Relaxed structures: Pm-3m CsCl(110) on I4/mmm Bi2O2Te(103)

3 cells of CsCl(110) on 2 of Bi2O2Te(103), with [001] along [010]; the film is strained by +0.4% and −2.8% in the plane and +0.8% along its normal. The learned potential PET-MAD placed the film on the substrate, for up to three pairs of terminations. DFT then relaxed up to 6 Å on each side of the interface, with the rest of the substrate held and the rest of the film rigid, and the same atoms of each slab alone.

The interface (32 Bi, 21 Cl, 21 Cs, 32 O and 16 Te atoms), relaxed in r2SCAN+rVV10:
122
Lattice="3.9797 0 0 0 17.4279 0 0 0 56" pbc="T T F"
O 1.978 6.606 7.216
O 3.967 15.32 7.216
Bi 1.98 4.42 7.733
Bi 3.97 13.134 7.733
Te 3.973 1.726 7.837
Te 1.983 10.44 7.837
Bi 3.947 7.449 7.99
Bi 1.957 16.163 7.99
O 3.97 5.284 8.519
O 1.98 13.998 8.519
O 1.986 4.036 9.932
O 3.976 12.75 9.932
Bi 1.992 1.733 10.377
Bi 0.002 10.447 10.377
Te 1.998 7.667 10.618
Te 0.008 16.381 10.618
Bi 3.977 4.835 10.871
Bi 1.987 13.549 10.871
O 0.002 2.665 11.38
O 1.991 11.379 11.38
O 1.99 1.242 12.801
O 0 9.956 12.801
Bi 0 7.698 13.408
Bi 1.99 16.412 13.408
Te 1.99 4.917 13.525
Te 0 13.631 13.525
Bi 0 2.137 13.642
Bi 1.99 10.851 13.642
O 1.99 8.593 14.25
O 0 17.307 14.25
O 0 7.23 15.7
O 1.99 15.944 15.7
Bi 0 4.971 16.307
Bi 1.99 13.685 16.307
Te 1.99 2.191 16.424
Te 0 10.905 16.424
Bi 1.99 8.125 16.542
Bi 0 16.839 16.542
O 1.99 5.867 17.149
O 0 14.581 17.149
O 0 4.503 18.599
O 1.99 13.217 18.599
Bi 0 2.245 19.207
Bi 1.99 10.959 19.207
Te 0 8.179 19.324
Te 1.99 16.893 19.324
Bi 1.99 5.399 19.441
Bi 0 14.113 19.441
O 1.99 3.14 20.049
O 0 11.854 20.049
O 0 1.777 21.498
O 1.99 10.491 21.498
Bi 1.99 8.233 22.106
Bi 0 16.947 22.106
Te 0 5.453 22.223
Te 1.99 14.167 22.223
Bi 1.99 2.672 22.34
Bi 0 11.386 22.34
O 1.99 0.414 22.948
O 0 9.128 22.948
O 2.012 7.711 24.358
O 3.96 16.433 24.405
Bi 2.034 5.501 24.965
Bi 3.959 14.3 24.951
Te 1.999 11.429 25.095
Te 3.901 2.745 25.259
Bi 0.029 8.608 25.279
Bi 1.974 17.317 25.466
O 0.035 6.37 25.823
O 1.967 15.036 25.911
O 2.051 5.14 27.265
O 3.951 13.718 27.265
Bi 3.91 11.514 27.601
Bi 2.342 2.988 27.906
Te 2.037 8.641 27.87
Te 3.936 17.315 27.939
Bi 0.057 6.116 28.061
Bi 1.973 14.445 28.177
O 1.968 12.265 28.488
O 0.057 3.943 28.767
Cl 3.899 13.841 30.795
Cs 1.896 10.624 31.169
Cl 3.886 7.643 31.264
Cs 1.861 16.771 31.305
Cs 1.852 4.777 31.408
Cl 3.817 2.021 31.521
Cl 3.863 10.77 34.044
Cs 1.866 13.648 34.043
Cs 1.874 7.802 34.148
Cl 3.846 4.918 34.243
Cl 3.847 16.469 34.176
Cs 1.842 1.997 34.286
Cl 3.844 2.004 37.082
Cs 1.854 4.909 37.082
Cl 3.844 7.813 37.082
Cs 1.854 10.718 37.082
Cl 3.844 13.623 37.082
Cs 1.854 16.527 37.082
Cs 1.854 2.004 39.999
Cl 3.844 4.909 39.999
Cs 1.854 7.813 39.999
Cl 3.844 10.718 39.999
Cs 1.854 13.623 39.999
Cl 3.844 16.527 39.999
Cl 3.844 2.004 42.917
Cs 1.854 4.909 42.917
Cl 3.844 7.813 42.917
Cs 1.854 10.718 42.917
Cl 3.844 13.623 42.917
Cs 1.854 16.527 42.917
Cs 1.862 2.01 45.848
Cs 1.862 7.819 45.848
Cs 1.862 13.629 45.848
Cl 3.841 4.91 45.872
Cl 3.841 10.719 45.872
Cl 3.841 16.528 45.872
Cl 3.844 2 48.734
Cl 3.844 7.809 48.734
Cl 3.844 13.619 48.734
Cs 1.857 4.908 48.756
Cs 1.857 10.717 48.756
Cs 1.857 16.527 48.756

The strained slab of Pm-3m CsCl(110) alone (21 Cl and 21 Cs atoms), relaxed in r2SCAN+rVV10:
42
Lattice="3.9797 0 0 0 17.4279 0 0 0 30.72" pbc="T T F"
Cl 3.839 1.995 6.62
Cs 1.852 4.906 6.604
Cl 3.829 7.804 6.624
Cs 1.853 10.716 6.599
Cl 3.835 13.614 6.622
Cs 1.851 16.521 6.599
Cs 1.852 1.998 9.506
Cl 3.835 4.903 9.49
Cs 1.844 7.808 9.508
Cl 3.835 10.713 9.485
Cs 1.849 13.617 9.508
Cl 3.845 16.522 9.487
Cl 3.836 2.003 12.447
Cs 1.846 4.907 12.447
Cl 3.836 7.812 12.447
Cs 1.846 10.717 12.447
Cl 3.836 13.621 12.447
Cs 1.846 16.526 12.447
Cs 1.846 2.003 15.364
Cl 3.836 4.907 15.364
Cs 1.846 7.812 15.364
Cl 3.836 10.717 15.364
Cs 1.846 13.621 15.364
Cl 3.836 16.526 15.364
Cl 3.836 2.003 18.281
Cs 1.846 4.907 18.281
Cl 3.836 7.812 18.281
Cs 1.846 10.717 18.281
Cl 3.836 13.621 18.281
Cs 1.846 16.526 18.281
Cs 1.854 2.009 21.212
Cl 3.833 4.908 21.236
Cs 1.854 7.818 21.212
Cl 3.833 10.717 21.236
Cs 1.854 13.627 21.212
Cl 3.833 16.527 21.236
Cl 3.836 1.999 24.099
Cs 1.849 4.907 24.121
Cl 3.836 7.808 24.099
Cs 1.849 10.716 24.121
Cl 3.836 13.617 24.099
Cs 1.849 16.525 24.121
